Relaxed surfaces of Ba5Sn4Sc4RbNa (I4mm)

Miller indices refer to the conventional cell with roughly a = 4.8 Å, c = 50.6 Å. A slab's termination, or an adsorbate's site, needn't be the most stable one. Unless it was free, the lattice is the bulk crystal's, which may come from another functional.

A (102) slab (30 Ba, 6 Na, 6 Rb, 24 Sc and 24 Sn atoms, net moment 0.7 μB), relaxed in r2SCAN+rVV10 with the first 33 atoms held:
90
Lattice="4.8383 0 0 0 51.8424 0 0 0 29.8346" pbc="T T F"
Ba 2.419 23.259 12.208
Rb 0 11.195 12.378
Ba 2.419 51.789 12.703
Sn 2.419 27.012 12.921
Ba 0 40.439 13.009
Sc 0 2.885 13.262
Sc 0 28.806 13.262
Ba 0 16.878 13.458
Sn 2.419 4.625 13.592
Sn 0 44.004 13.687
Ba 2.419 31.822 13.835
Sc 2.419 19.841 14.021
Sc 2.419 45.762 14.021
Na 2.419 8.116 14.256
Sn 0 21.659 14.366
Ba 0 48.729 14.584
Rb 2.419 36.665 14.755
Ba 0 25.416 15.08
Sn 0 0.64 15.297
Ba 2.419 14.066 15.386
Sc 2.419 2.434 15.638
Sc 2.419 28.355 15.638
Ba 2.419 42.348 15.835
Sn 0 30.095 15.969
Sn 2.419 17.631 16.063
Ba 0 5.449 16.211
Sc 0 19.39 16.397
Sc 0 45.311 16.397
Na 0 33.586 16.632
Sn 2.419 47.128 16.743
Ba 2.419 22.356 16.961
Rb 0 10.292 17.131
Ba 2.419 50.886 17.457
Ba 0 42.234 7.459
Ba 2.419 1.358 7.817
Sn 2.419 28.386 8.246
Ba 0 18.45 8.426
Sc 0 29.762 8.51
Na 2.419 8.419 8.659
Sc 0 3.931 8.752
Sn 2.419 5.381 8.944
Ba 2.419 32.515 9.002
Sn 0 45.178 9.016
Sc 2.419 21.044 9.358
Sc 2.419 46.605 9.419
Rb 2.419 37.986 9.556
Sn 0 22.5 9.703
Ba 0 49.508 9.703
Ba 0 26.276 9.893
Ba 2.419 15.205 10.384
Sn 0 1.447 10.467
Sc 2.419 3.266 10.978
Sc 2.419 29.294 10.996
Ba 2.419 43.265 10.996
Sn 2.419 18.672 11.207
Sn 0 31.044 11.22
Ba 0 6.384 11.483
Sc 0 20.319 11.717
Na 0 34.547 11.715
Sc 0 46.278 11.755
Sn 2.419 48.114 11.995
Sn 2.419 26.023 17.684
Ba 0 39.523 17.833
Sc 0 1.973 17.937
Sc 0 27.854 17.917
Ba 0 15.921 18.2
Sn 2.419 3.627 18.409
Sn 0 43.06 18.475
Ba 2.419 30.895 18.631
Sc 2.419 19.003 18.687
Sc 2.419 44.834 18.662
Na 2.419 6.956 19.152
Sn 0 20.822 19.188
Ba 0 47.91 19.752
Ba 0 24.635 19.97
Sn 0 51.676 19.973
Rb 2.419 35.652 20.122
Sc 2.419 1.309 20.327
Sc 2.419 27.542 20.27
Sn 0 28.982 20.611
Sn 2.419 16.875 20.762
Ba 2.419 13.482 20.893
Sc 0 18.343 20.911
Ba 2.419 41.69 20.897
Ba 0 4.096 21.035
Sc 0 44.432 21.133
Sn 2.419 45.804 21.397
Ba 2.419 20.941 21.836
Rb 0 9.113 22.025
Na 0 31.663 22.032

A (100) slab (30 Ba, 6 Na, 6 Rb, 24 Sc and 24 Sn atoms), relaxed in r2SCAN+rVV10:
90
Lattice="4.8383 0 0 0 50.9313 0 0 0 27.9958" pbc="T T F"
Na 0 34.133 6.95
Ba 0 41.942 6.884
Rb 0 12.371 7.702
Ba 0 18.726 7.736
Ba 0 26.758 7.666
Ba 0 49.62 7.678
Ba 0 6.837 7.934
Sc 2.419 29.75 7.903
Sn 0 31.249 7.924
Sn 0 45.141 7.85
Sc 2.419 46.637 7.936
Sc 2.419 3.957 8.144
Sn 0 2.409 8.186
Sc 2.419 21.531 8.154
Sn 0 23.081 8.21
Rb 2.419 37.973 9.526
Ba 2.419 43.589 10.13
Na 2.419 9.444 10.171
Sn 2.419 27.872 10.204
Ba 2.419 32.787 10.2
Sn 2.419 48.521 10.221
Ba 2.419 15.868 10.308
Sn 2.419 5.91 10.427
Sn 2.419 19.478 10.358
Sc 0 29.667 10.359
Sc 0 46.695 10.351
Ba 2.419 1.216 10.507
Ba 2.419 24.236 10.539
Sc 0 4.17 10.587
Sc 0 21.237 10.553
Na 0 35.207 12.618
Ba 0 41.108 12.641
Sc 2.419 46.584 12.636
Rb 0 12.296 12.712
Ba 0 26.708 12.667
Sc 2.419 29.758 12.66
Sn 0 31.564 12.688
Sn 0 44.741 12.664
Ba 0 49.64 12.689
Ba 0 18.129 12.848
Ba 0 7.347 12.856
Sc 2.419 21.101 12.944
Sn 0 2.418 12.989
Sc 2.419 4.25 12.96
Sn 0 22.961 12.983
Sn 2.419 27.882 15.008
Sc 0 29.715 15.038
Sn 2.419 48.429 15.013
Ba 2.419 32.812 15.143
Ba 2.419 43.597 15.147
Sc 0 46.569 15.052
Ba 2.419 1.243 15.33
Sc 0 4.293 15.339
Sn 2.419 6.098 15.311
Sn 2.419 19.273 15.332
Ba 2.419 24.173 15.307
Rb 2.419 37.763 15.287
Na 2.419 9.739 15.382
Ba 2.419 15.641 15.353
Sc 0 21.117 15.36
Sc 2.419 29.634 17.411
Sc 2.419 46.704 17.443
Ba 0 26.68 17.489
Ba 0 49.702 17.458
Sc 2.419 4.201 17.64
Sc 2.419 21.227 17.644
Sn 0 31.375 17.572
Sn 0 44.945 17.638
Ba 0 41.336 17.687
Sn 0 2.407 17.795
Ba 0 7.321 17.8
Sn 0 23.054 17.774
Na 0 34.908 17.829
Ba 0 18.12 17.866
Rb 0 12.513 18.473
Sn 2.419 27.872 19.811
Sc 0 46.998 19.842
Sn 2.419 48.548 19.787
Sc 0 29.42 19.853
Sc 0 4.284 20.097
Sn 2.419 5.783 20.075
Sn 2.419 19.673 20.145
Sc 0 21.168 20.057
Ba 2.419 32.3 20.065
Ba 2.419 1.292 20.333
Ba 2.419 24.152 20.318
Rb 2.419 37.836 20.294
Ba 2.419 44.194 20.26
Na 2.419 8.667 21.049
Ba 2.419 16.475 21.114

A (101) slab (30 Ba, 6 Na, 6 Rb, 24 Sc and 24 Sn atoms), relaxed in r2SCAN+rVV10 with the first 34 atoms held:
90
Lattice="4.8383 0 0 0 51.1606 0 0 0 29.8028" pbc="T T F"
Rb 0 11.802 12.22
Rb 2.419 37.382 12.22
Ba 0 17.561 12.767
Ba 2.419 43.141 12.767
Sc 2.419 20.563 13.052
Sc 0 46.143 13.052
Sn 0 22.405 13.227
Sn 2.419 47.985 13.227
Ba 2.419 0.632 13.589
Ba 0 26.212 13.589
Sc 0 3.61 13.871
Sc 2.419 29.19 13.871
Sn 2.419 5.373 14.039
Sn 0 30.953 14.039
Na 2.419 8.911 14.375
Na 0 34.491 14.375
Ba 2.419 14.94 14.948
Ba 0 40.52 14.948
Sn 2.419 18.553 15.291
Sn 0 44.133 15.291
Sc 0 20.334 15.46
Sc 2.419 45.915 15.46
Ba 2.419 23.34 15.746
Ba 0 48.921 15.746
Sn 0 1.563 16.107
Sn 2.419 27.143 16.107
Sc 2.419 3.381 16.28
Sc 0 28.962 16.28
Ba 0 6.437 16.57
Ba 2.419 32.017 16.57
Rb 0 11.344 17.036
Rb 2.419 36.924 17.036
Ba 0 17.103 17.583
Ba 2.419 42.684 17.583
Ba 0 18.787 7.611
Ba 2.419 44.367 7.611
Sc 2.419 21.477 8.365
Sc 0 47.057 8.365
Ba 2.419 1.174 8.533
Ba 0 26.755 8.533
Sn 0 23.005 8.569
Sn 2.419 48.586 8.569
Na 2.419 8.589 8.669
Na 0 34.17 8.669
Sc 0 4.099 9.118
Sc 2.419 29.679 9.118
Sn 2.419 5.593 9.282
Sn 0 31.174 9.282
Ba 2.419 15.667 9.845
Ba 0 41.247 9.845
Sn 2.419 19.188 10.343
Sn 0 44.768 10.343
Sc 0 20.904 10.693
Sc 2.419 46.484 10.693
Ba 2.419 23.933 11.011
Ba 0 49.513 11.011
Sn 0 1.989 11.224
Sn 2.419 27.57 11.224
Sc 2.419 3.753 11.532
Sc 0 29.333 11.532
Ba 0 6.867 11.705
Ba 2.419 32.448 11.705
Sc 2.419 20.198 17.797
Sc 0 45.778 17.797
Sn 0 21.999 18.102
Sn 2.419 47.58 18.102
Ba 2.419 0.074 18.374
Ba 0 25.654 18.374
Sc 0 3.058 18.643
Sc 2.419 28.638 18.643
Sn 2.419 4.769 18.942
Sn 0 30.349 18.942
Na 2.419 8.148 19.384
Na 0 33.729 19.384
Sn 2.419 18.306 20.059
Sn 0 43.886 20.059
Sc 0 19.826 20.152
Sc 2.419 45.406 20.152
Ba 2.419 14.939 20.494
Ba 0 40.519 20.494
Sn 0 1.029 20.813
Ba 2.419 22.768 20.776
Sn 2.419 26.609 20.813
Ba 0 48.348 20.776
Sc 2.419 2.579 21.022
Sc 0 28.16 21.022
Ba 0 5.448 21.522
Ba 2.419 31.028 21.522
Rb 0 10.634 21.994
Rb 2.419 36.214 21.994
